Relaxed crystal structures

TiTa(PO4)3 (R3c), relaxed in r2SCANh:
{"group": "R3c", "cell": {"a": 8.59, "c": 22.039}, "sites": [["Ti", "6a", 0, 0, 0.0022], ["Ta", "6a", 0, 0, 0.2193], ["P", "18b", 0.0073, 0.2854, 0.1095], ["O", "18b", 0.0348, 0.1985, 0.0542], ["O", "18b", 0.0285, 0.2013, 0.7676], ["O", "18b", 0.1658, 0.4697, 0.8326], ["O", "18b", 0.1694, 0.4693, 0.1198]]}

PdTiTa2(PO4)6 (R3), relaxed in r2SCANh:
{"group": "R3", "cell": {"a": 8.421, "c": 22.168}, "sites": [["Pd", "3a", 0, 0, 0.008], ["Ti", "3a", 0, 0, 0.503], ["Ta", "3a", 0, 0, 0.2213], ["Ta", "3a", 0, 0, 0.7159], ["P", "9b", 0.0118, 0.2857, 0.1088], ["P", "9b", 0.7086, 0.9874, 0.6103], ["O", "9b", 0.0872, 0.2226, 0.057], ["O", "9b", 0.8047, 0.9843, 0.553], ["O", "9b", 0.0646, 0.2225, 0.7615], ["O", "9b", 0.816, 1.0146, 0.27], ["O", "9b", 0.1558, 0.4759, 0.8335], ["O", "9b", 0.5417, 0.8222, 0.33], ["O", "9b", 0.1499, 0.4849, 0.1187], ["O", "9b", 0.5473, 0.7954, 0.6199]]}

AuTi2Ta(PO4)6 (R3), relaxed in r2SCANh:
{"group": "R3", "cell": {"a": 8.353, "c": 22.139}, "sites": [["Au", "3a", 0, 0, 0.2137], ["Ta", "3a", 0, 0, 0.7195], ["Ti", "3a", 0, 0, 0.0007], ["Ti", "3a", 0, 0, 0.5082], ["P", "9b", 1.0031, 0.2793, 0.1121], ["P", "9b", 0.2898, 0.2877, 0.6094], ["O", "9b", 0.9101, 0.1355, 0.1646], ["O", "9b", 0.1972, 0.1833, 0.6681], ["O", "9b", 0.9234, 0.146, 0.4618], ["O", "9b", 0.1757, 0.1988, 0.9513], ["O", "9b", 0.8417, 0.3168, 0.3878], ["O", "9b", 0.4546, 0.2714, 0.8919], ["O", "9b", 0.8583, 0.3392, 0.104], ["O", "9b", 0.4495, 0.2445, 0.6019]]}

TiTa2Sb(PO4)6 (R3), relaxed in r2SCANh:
{"group": "R3", "cell": {"a": 8.567, "c": 44.667}, "sites": [["Sb", "3a", 0, 0, 0.9988], ["Sb", "3a", 0, 0, 0.5035], ["Ti", "3a", 0, 0, 0.25], ["Ti", "3a", 0, 0, 0.7521], ["Ta", "3a", 0, 0, 0.1086], ["Ta", "3a", 0, 0, 0.358], ["Ta", "3a", 0, 0, 0.6104], ["Ta", "3a", 0, 0, 0.8588], ["P", "9b", 0.9904, 0.7081, 0.0552], ["P", "9b", 0.261, -0.0127, 0.303], ["P", "9b", 0.995, 0.7119, 0.555], ["P", "9b", 0.2855, 0.0019, 0.8057], ["O", "9b", 0.7459, 0.8433, 0.9712], ["O", "9b", 0.9238, 0.7715, 0.0297], ["O", "9b", 0.1755, 0.1955, 0.0836], ["O", "9b", 0.1879, 0.0037, 0.1349], ["O", "9b", 0.1904, 0.1826, 0.2245], ["O", "9b", 0.1507, -0.045, 0.2747], ["O", "9b", 0.7934, 0.8596, 0.3311], ["O", "9b", 0.9467, 0.7869, 0.3819], ["O", "9b", 0.7949, 0.8491, 0.4778], ["O", "9b", 0.94, 0.787, 0.5278], ["O", "9b", 0.1752, 0.1915, 0.5825], ["O", "9b", 0.1878, 0.0057, 0.6344], ["O", "9b", 0.1874, 0.1804, 0.7294], ["O", "9b", 0.1956, 0.0209, 0.7784], ["O", "9b", 0.794, 0.8392, 0.833], ["O", "9b", 0.9389, 0.7852, 0.882]]}

Ti2TaP6TeO24 (R3), relaxed in r2SCANh:
{"group": "R3", "cell": {"a": 8.484, "c": 44.318}, "sites": [["Te", "3a", 0, 0, 0.1097], ["Te", "3a", 0, 0, 0.6076], ["Ta", "3a", 0, 0, 0.8615], ["Ta", "3a", 0, 0, 0.3596], ["Ti", "3a", 0, 0, 0.0022], ["Ti", "3a", 0, 0, 0.7543], ["Ti", "3a", 0, 0, 0.4997], ["Ti", "3a", 0, 0, 0.2529], ["P", "9b", -0.0045, 0.7171, 0.0556], ["P", "9b", 0.7361, 0.718, 0.8058], ["P", "9b", -0.0058, 0.7156, 0.5558], ["P", "9b", 0.7138, 0.7104, 0.3045], ["O", "9b", 0.2519, 0.0939, 0.135], ["O", "9b", 0.0748, 0.8563, 0.0811], ["O", "9b", 0.8263, 0.0212, 0.0267], ["O", "9b", 0.8192, 0.8104, 0.9757], ["O", "9b", 0.8078, 0.9959, 0.8874], ["O", "9b", 0.8304, 0.8063, 0.8361], ["O", "9b", 0.2099, 0.0829, 0.7801], ["O", "9b", 0.0678, 0.851, 0.7298], ["O", "9b", 0.2036, 0.0618, 0.633], ["O", "9b", 0.065, 0.8542, 0.5836], ["O", "9b", 0.826, 0.0171, 0.5281], ["O", "9b", 0.8185, 0.8174, 0.4761], ["O", "9b", 0.809, 0.9963, 0.3831], ["O", "9b", 0.7999, 0.8233, 0.3327], ["O", "9b", 0.208, 0.0499, 0.2781], ["O", "9b", 0.0695, 0.8531, 0.2299]]}

Ti2TaP6SeO24 (R3), relaxed in r2SCANh:
{"group": "R3", "cell": {"a": 8.345, "c": 44.198}, "sites": [["Se", "3a", 0, 0, 0.1068], ["Se", "3a", 0, 0, 0.6064], ["Ta", "3a", 0, 0, 0.8611], ["Ta", "3a", 0, 0, 0.3584], ["Ti", "3a", 0, 0, 0.0014], ["Ti", "3a", 0, 0, 0.7552], ["Ti", "3a", 0, 0, 0.4994], ["Ti", "3a", 0, 0, 0.2532], ["P", "9b", -0.0022, 0.7215, 0.0559], ["P", "9b", 0.7165, 0.7172, 0.8057], ["P", "9b", -0.0011, 0.7242, 0.5566], ["P", "9b", 0.7036, 0.7092, 0.3034], ["O", "9b", 0.2288, 0.0917, 0.1335], ["O", "9b", 0.0853, 0.8675, 0.081], ["O", "9b", 0.8263, 0.021, 0.0264], ["O", "9b", 0.825, 0.7971, 0.975], ["O", "9b", 0.8154, 1.0051, 0.8886], ["O", "9b", 0.8084, 0.8141, 0.8361], ["O", "9b", 0.2111, 0.0728, 0.7808], ["O", "9b", 0.0718, 0.8509, 0.7309], ["O", "9b", 0.1983, 0.075, 0.6307], ["O", "9b", 0.0783, 0.8731, 0.5838], ["O", "9b", 0.8231, 0.0108, 0.5279], ["O", "9b", 0.8214, 0.8033, 0.4766], ["O", "9b", 0.811, 0.9974, 0.3832], ["O", "9b", 0.7895, 0.8249, 0.3319], ["O", "9b", 0.2126, 0.0553, 0.2781], ["O", "9b", 0.0763, 0.8519, 0.231]]}

TiTa2AsP6O24 (R3), relaxed in r2SCANh:
{"group": "R3", "cell": {"a": 8.458, "c": 44.507}, "sites": [["As", "3a", 0, 0, -0.0003], ["As", "3a", 0, 0, 0.5044], ["Ti", "3a", 0, 0, 0.2498], ["Ti", "3a", 0, 0, 0.7537], ["Ta", "3a", 0, 0, 0.1088], ["Ta", "3a", 0, 0, 0.3579], ["Ta", "3a", 0, 0, 0.6108], ["Ta", "3a", 0, 0, 0.8589], ["P", "9b", 0.9845, 0.7051, 0.0547], ["P", "9b", 0.2848, 1.0101, 0.3031], ["P", "9b", -0.0099, 0.7169, 0.5542], ["P", "9b", 0.2976, 0.0123, 0.807], ["O", "9b", 0.7835, 0.8634, 0.9726], ["O", "9b", 0.912, 0.7616, 0.029], ["O", "9b", 0.1769, 0.1936, 0.0834], ["O", "9b", 0.1835, 0.9878, 0.1354], ["O", "9b", 0.177, 0.1878, 0.2232], ["O", "9b", 0.1841, 1.0009, 0.2743], ["O", "9b", 0.7976, 0.8417, 0.3304], ["O", "9b", 0.9489, 0.7861, 0.3812], ["O", "9b", 0.8056, 0.8649, 0.4804], ["O", "9b", 0.9358, 0.7982, 0.5274], ["O", "9b", 0.1773, 0.1884, 0.5827], ["O", "9b", 0.1884, 0.9958, 0.6339], ["O", "9b", 0.1862, 0.1758, 0.7302], ["O", "9b", 0.2074, 0.0363, 0.7799], ["O", "9b", 0.7901, 0.8345, 0.8338], ["O", "9b", 0.9391, 0.7803, 0.8817]]}

Ti2TaPo(PO4)6 (R3), relaxed in r2SCANh:
{"group": "R3", "cell": {"a": 8.529, "c": 22.35}, "sites": [["Ti", "3a", 0, 0, 0.1595], ["Ti", "3a", 0, 0, 0.6631], ["Ta", "3a", 0, 0, 0.9455], ["P", "9b", 0.0514, 0.3781, 0.2226], ["P", "9b", 0.0623, 0.6837, 0.7221], ["Po", "3a", 0, 0, 0.4479], ["O", "9b", 0.0165, 0.1998, 0.8991], ["O", "9b", 0.0687, 0.2145, 0.2067], ["O", "9b", 0.0757, 0.2295, 0.5032], ["O", "9b", 0.1537, 0.6675, 0.3811], ["O", "9b", 0.1576, 0.6808, 0.6644], ["O", "9b", 0.1595, 0.4712, 0.2781], ["O", "9b", 0.1785, 0.7449, 0.0601], ["O", "9b", 0.1887, 0.7313, 0.7751]]}

BiTi2Ta(PO4)6 (R3), relaxed in r2SCANh:
{"group": "R3", "cell": {"a": 8.485, "c": 22.3}, "sites": [["Bi", "3a", 0, 0, 0.2159], ["Ta", "3a", 0, 0, 0.7192], ["Ti", "3a", 0, 0, 0.0022], ["Ti", "3a", 0, 0, 0.5064], ["P", "9b", 0.0049, 0.2864, 0.1103], ["P", "9b", 0.2789, 0.2884, 0.6098], ["O", "9b", 0.9227, 0.151, 0.1635], ["O", "9b", 0.1853, 0.1861, 0.6674], ["O", "9b", 0.9319, 0.1472, 0.4593], ["O", "9b", 0.1794, 0.1851, 0.9516], ["O", "9b", 0.8406, 0.3134, 0.3879], ["O", "9b", 0.4574, 0.2738, 0.8906], ["O", "9b", 0.8625, 0.3454, 0.1007], ["O", "9b", 0.4444, 0.2588, 0.6038]]}

Ti2TaP6TeO24 (R3), relaxed in r2SCANh:
{"group": "R3", "cell": {"a": 8.531, "c": 43.37}, "sites": [["Te", "3a", 0, 0, 0.1126], ["Te", "3a", 0, 0, 0.3582], ["Ta", "3a", 0, 0, 0.8618], ["Ta", "3a", 0, 0, 0.6108], ["Ti", "3a", 0, 0, 0.0127], ["Ti", "3a", 0, 0, 0.7517], ["Ti", "3a", 0, 0, 0.499], ["Ti", "3a", 0, 0, 0.2526], ["P", "9b", 1.0078, 0.7, 0.061], ["P", "9b", 0.7118, 0.7148, 0.8064], ["P", "9b", 0.9883, 0.7127, 0.5553], ["P", "9b", 0.7247, 0.713, 0.3078], ["O", "9b", 0.1884, 0.0264, 0.1421], ["O", "9b", 0.0444, 0.7761, 0.0929], ["O", "9b", 0.8476, 0.0485, 0.0381], ["O", "9b", 0.7868, 0.8411, 0.9868], ["O", "9b", 0.8147, 1.0109, 0.8865], ["O", "9b", 0.8106, 0.821, 0.8354], ["O", "9b", 0.1818, -0.0089, 0.7777], ["O", "9b", -0.0349, 0.7986, 0.7263], ["O", "9b", 0.1991, 0.0116, 0.6351], ["O", "9b", 0.0272, 0.8325, 0.584], ["O", "9b", 0.8304, 0.0279, 0.5267], ["O", "9b", 0.8025, 0.8344, 0.4745], ["O", "9b", 0.8667, 0.0689, 0.3833], ["O", "9b", 0.7887, 0.8651, 0.3335], ["O", "9b", 0.2087, 0.0542, 0.2801], ["O", "9b", 0.0531, 0.8513, 0.2279]]}
